Relaxed surfaces of GeSSeO7 (P-3)

Miller indices refer to the conventional cell with roughly a = 4.7 Å, c = 13.3 Å. A slab's termination, or an adsorbate's site, needn't be the most stable one. Unless it was free, the lattice is the bulk crystal's, which may come from another functional.

A (0001) slab (2 Ge, 14 O, 2 S and 2 Se atoms), relaxed in r2SCAN+rVV10:
20
Lattice="4.716 0 0 -2.358 4.0842 0 0 0 26.0743" pbc="T T F"
O 2.358 1.361 6.94
S 2.358 1.361 8.347
O 1.528 0.224 8.911
O 3.758 1.211 8.911
O 1.788 2.649 8.911
Ge 0 0 9.993
O 0.67 1.335 11.126
O -1.537 2.837 11.126
O 0.867 3.996 11.126
Se 0 2.723 11.831
Se 2.358 1.361 14.243
O 1.491 0.088 14.949
O 3.895 1.247 14.949
O 1.688 2.749 14.949
Ge 0 0 16.081
O 0.57 1.435 17.163
O -1.4 2.873 17.163
O 0.83 3.86 17.163
S 0 2.723 17.728
O 0 2.723 19.134

A (0001) slab (2 Ge, 14 O, 2 S and 2 Se atoms), relaxed in r2SCAN+rVV10:
20
Lattice="4.716 0 0 -2.358 4.0842 0 0 0 24.2343" pbc="T T F"
Se 2.358 1.361 6.954
O 1.491 0.089 7.657
O 3.894 1.247 7.657
O 1.689 2.749 7.657
Ge 0 0 8.791
O 0.565 1.435 9.873
O -1.398 2.877 9.873
O 0.833 3.857 9.873
S 0 2.723 10.433
O 0 2.723 11.84
O 2.358 1.361 12.395
S 2.358 1.361 13.801
O 1.525 0.228 14.361
O 3.756 1.207 14.361
O 1.793 2.65 14.361
Ge 0 0 15.443
O 0.669 1.336 16.577
O -1.536 2.837 16.577
O 0.867 3.996 16.577
Se 0 2.723 17.28

A (0001) slab (4 Ge, 28 O, 4 S and 4 Se atoms), relaxed in r2SCAN+rVV10 with the first 20 atoms held:
40
Lattice="4.716 0 0 -2.358 4.0842 0 0 0 38.8092" pbc="T T F"
Se 2.358 1.361 14.237
O 1.491 0.088 14.943
O 3.894 1.247 14.943
O 1.689 2.749 14.943
Ge 0 0 16.076
O 0.566 1.435 17.157
O -1.399 2.877 17.157
O 0.832 3.857 17.157
S 0 2.723 17.717
O 0 2.723 19.124
O 2.358 1.361 19.685
S 2.358 1.361 21.092
O 1.526 0.227 21.652
O 3.757 1.208 21.652
O 1.792 2.65 21.652
Ge 0 0 22.733
O 0.669 1.335 23.866
O -1.536 2.837 23.866
O 0.867 3.996 23.866
Se 0 2.723 24.572
O 2.358 1.361 6.94
S 2.358 1.361 8.347
O 1.528 0.224 8.911
O 3.758 1.211 8.911
O 1.788 2.649 8.911
Ge 0 0 9.993
O 0.67 1.335 11.126
O -1.537 2.837 11.126
O 0.867 3.996 11.126
Se 0 2.723 11.831
Se 2.358 1.361 26.978
O 1.491 0.088 27.684
O 3.895 1.247 27.684
O 1.688 2.749 27.684
Ge 0 0 28.816
O 0.57 1.435 29.898
O -1.4 2.873 29.898
O 0.83 3.86 29.898
S 0 2.723 30.463
O 0 2.723 31.869
